Relaxed structures: P-3m1 BaMg2As2(10-11) on P-3m1 Tm2O2S(01-11)

2 cells of BaMg2As2(10-11) on 3 of Tm2O2S(01-11), with [2-1-1-3] along [10-1-1]; the film is strained by +2.3% and +1.6% in the plane and −0.6% along its normal. The learned potential PET-MAD placed the film on the substrate, for up to three pairs of terminations. DFT then relaxed up to 6 Å on each side of the interface, with the rest of the substrate held and the rest of the film rigid, and the same atoms of each slab alone.

The interface (28 As, 14 Ba, 28 Mg, 42 O, 21 S and 42 Tm atoms), relaxed in r2SCAN+rVV10:
175
Lattice="5.5582 7.2256 0 -5.5582 7.2256 0 0 0 56" pbc="T T F"
O -1.853 4.564 6.521
O 1.853 4.564 6.521
O 0 11.79 6.521
S -3.704 8.553 7.144
S 0.001 8.553 7.144
S 3.707 8.553 7.144
Tm -0.001 3.549 7.165
Tm -1.853 10.774 7.165
Tm 1.852 10.774 7.165
Tm -1.854 6.487 7.555
Tm 1.852 6.487 7.555
Tm -0.001 13.712 7.555
O -3.705 5.514 8.302
O 0 5.514 8.302
O 3.706 5.514 8.302
O 0.001 3.018 9.363
O -1.851 10.243 9.363
O 1.854 10.243 9.363
Tm -3.705 9.243 10.107
Tm 0 9.243 10.107
Tm 3.706 9.243 10.107
S -1.853 7.148 10.304
S 1.853 7.148 10.304
S 0 14.374 10.304
Tm -3.704 5.024 10.461
Tm 0.001 5.024 10.461
Tm 3.707 5.024 10.461
O -1.851 4.013 11.17
O 1.854 4.013 11.17
O 0.002 11.239 11.17
O -3.705 8.801 12.396
O 0 8.801 12.396
O 3.705 8.801 12.396
Tm 0 0.595 13.104
Tm -1.853 7.82 13.104
Tm 1.853 7.82 13.104
S -3.705 5.701 13.247
S 0 5.701 13.247
S 3.705 5.701 13.247
Tm -1.853 3.581 13.39
Tm 1.853 3.581 13.39
Tm 0 10.807 13.39
O 0 2.6 14.098
O -1.853 9.825 14.098
O 1.853 9.825 14.098
O 0 0.151 15.271
O -1.853 7.376 15.271
O 1.853 7.376 15.271
Tm -3.705 6.395 15.979
Tm 0 6.395 15.979
Tm 3.705 6.395 15.979
S -1.853 4.276 16.122
S 1.853 4.276 16.122
S 0 11.501 16.122
Tm 0 2.156 16.265
Tm -1.853 9.382 16.265
Tm 1.853 9.382 16.265
O -3.705 8.4 16.973
O 0 8.4 16.973
O 3.705 8.4 16.973
O -3.705 5.951 18.146
O 0 5.951 18.146
O 3.705 5.951 18.146
Tm -1.853 4.97 18.854
Tm 1.853 4.97 18.854
Tm 0 12.195 18.854
S 0 2.85 18.997
S -1.853 10.076 18.997
S 1.853 10.076 18.997
Tm -3.705 7.956 19.14
Tm 0 7.956 19.14
Tm 3.705 7.956 19.14
O -1.853 6.975 19.848
O 1.853 6.975 19.848
O 0 14.201 19.848
O -1.895 4.54 21.022
O 1.872 4.528 21.012
O 0.027 11.766 21.044
Tm -0.034 3.554 21.629
Tm -1.815 10.789 21.72
S -3.705 8.658 21.791
Tm 1.853 10.774 21.817
S 0.015 8.647 21.917
S 3.693 8.64 21.892
Tm -1.879 6.538 22.034
Tm 1.885 6.544 22.003
Tm -0.004 13.749 22.083
O 0 5.576 22.633
O -3.698 5.545 22.815
O 3.702 5.54 22.759
O -0.078 3.07 23.72
O -1.81 10.273 23.839
O 1.872 10.306 24.002
Tm -3.741 9.299 24.328
Tm 0.035 5.033 24.69
Tm -0.001 9.337 24.694
Tm 3.762 9.423 24.726
S 0.023 0.052 24.856
Tm 3.616 4.995 24.935
S 1.874 7.217 24.871
S -1.88 7.285 24.91
Tm -3.688 5.102 25.05
O 1.754 3.942 25.341
O -1.735 4.217 25.538
O -0.057 11.336 25.585
Mg 2.36 7.524 27.395
Mg -0.255 11.266 27.548
As 0.055 8.687 27.913
As 2.927 5.054 28.016
Ba -3.318 8.9 28.01
As -1.198 1.907 28.138
Ba -0.675 5.238 28.054
As -3.861 5.575 28.331
Mg 4.816 6.617 29.137
Mg 2.061 10.159 29.139
Mg 2.5 4.777 30.595
Mg -0.306 8.376 30.56
As 0.055 5.76 31.303
As -2.732 9.375 31.296
Ba -0.543 2.403 31.506
Ba -3.322 6.019 31.549
As 4.429 6.289 31.786
As 1.633 9.869 31.766
Mg 1.993 7.274 32.522
Mg -0.786 10.887 32.522
Mg -0.301 5.478 33.988
Mg -3.08 9.091 33.988
As 0.061 2.876 34.772
As -2.718 6.489 34.772
Ba 5.013 6.741 34.974
Ba 2.234 10.354 34.974
As 1.63 6.989 35.178
As -1.149 10.602 35.178
Mg 1.99 4.382 35.962
Mg -0.789 7.994 35.962
Mg -0.304 2.586 37.429
Mg -3.083 6.199 37.429
As -2.721 3.596 38.212
As -5.5 7.209 38.212
Ba 2.231 7.461 38.415
Ba -0.548 11.074 38.415
As 1.627 4.096 38.619
As -1.152 7.709 38.619
Mg -0.792 5.102 39.403
Mg -3.571 8.715 39.403
Mg 5.251 6.919 40.869
Mg 2.472 10.532 40.869
As 2.834 7.93 41.653
As 0.055 11.543 41.653
Ba 2.228 4.569 41.855
Ba -0.551 8.182 41.855
As -1.155 4.816 42.059
As -3.934 8.429 42.059
Mg -0.795 2.209 42.843
Mg -3.574 5.822 42.843
Mg 2.469 7.639 44.31
Mg -0.31 11.252 44.31
As 2.836 5.04 45.05
As 0.057 8.652 45.05
Ba -0.558 5.285 45.282
Ba -3.337 8.898 45.282
As -1.159 1.918 45.544
As -3.938 5.531 45.544
Mg 4.753 6.529 46.291
Mg 1.974 10.142 46.291
Mg 2.396 4.693 47.656
Mg -0.383 8.306 47.656
As 0.037 5.747 48.499
As -2.743 9.36 48.499
Ba -0.523 2.414 48.806
Ba -3.302 6.027 48.806
As 4.399 6.246 48.947
As 1.62 9.859 48.947
Mg 2.001 7.27 49.285
Mg -0.778 10.883 49.285

The strained slab of P-3m1 BaMg2As2(10-11) alone (28 As, 14 Ba and 28 Mg atoms), relaxed in r2SCAN+rVV10:
70
Lattice="5.5582 7.2256 0 -5.5582 7.2256 0 0 0 35.84" pbc="T T F"
Mg 2.48 7.646 7.064
Mg -0.299 11.259 7.064
As 2.86 5.057 7.389
As 0.081 8.67 7.389
Ba -0.541 5.287 7.544
Ba -3.318 8.901 7.545
As -1.106 1.951 7.823
As -3.885 5.564 7.822
Mg 4.862 6.61 8.668
Mg 2.083 10.223 8.668
Mg 2.501 4.771 10.049
Mg -0.278 8.384 10.049
As 0.071 5.768 10.798
As -2.708 9.381 10.798
Ba -0.523 2.411 11.052
Ba -3.303 6.023 11.052
As 4.422 6.264 11.284
As 1.643 9.877 11.284
Mg 2.008 7.276 12.028
Mg -0.771 10.889 12.028
Mg -0.287 5.48 13.494
Mg -3.066 9.093 13.494
As 0.076 2.878 14.278
As -2.703 6.491 14.278
Ba 5.028 6.743 14.48
Ba 2.249 10.356 14.48
As 1.645 6.991 14.684
As -1.134 10.604 14.684
Mg 2.005 4.384 15.469
Mg -0.774 7.997 15.469
Mg -0.29 2.588 16.935
Mg -3.069 6.201 16.935
As -2.706 3.599 17.718
As -5.485 7.212 17.718
Ba 2.246 7.463 17.921
Ba -0.533 11.076 17.921
As 1.642 4.098 18.125
As -1.137 7.711 18.125
Mg -0.777 5.104 18.909
Mg -3.556 8.717 18.909
Mg 5.266 6.921 20.375
Mg 2.486 10.534 20.375
As 2.849 7.932 21.159
As 0.07 11.545 21.159
Ba 2.243 4.571 21.361
Ba -0.536 8.184 21.361
As -1.14 4.819 21.565
As -3.919 8.431 21.565
Mg -0.78 2.212 22.35
Mg -3.559 5.824 22.35
Mg 2.484 7.641 23.816
Mg -0.295 11.254 23.816
As 2.85 5.042 24.557
As 0.071 8.655 24.557
Ba -0.543 5.287 24.789
Ba -3.322 8.9 24.789
As -1.144 1.921 25.05
As -3.923 5.533 25.05
Mg 4.768 6.531 25.798
Mg 1.989 10.144 25.798
Mg 2.411 4.696 27.163
Mg -0.368 8.308 27.163
As 0.051 5.749 28.006
As -2.728 9.362 28.006
Ba -0.508 2.416 28.312
Ba -3.287 6.029 28.312
As 4.414 6.248 28.454
As 1.635 9.861 28.454
Mg 2.016 7.272 28.791
Mg -0.763 10.885 28.791
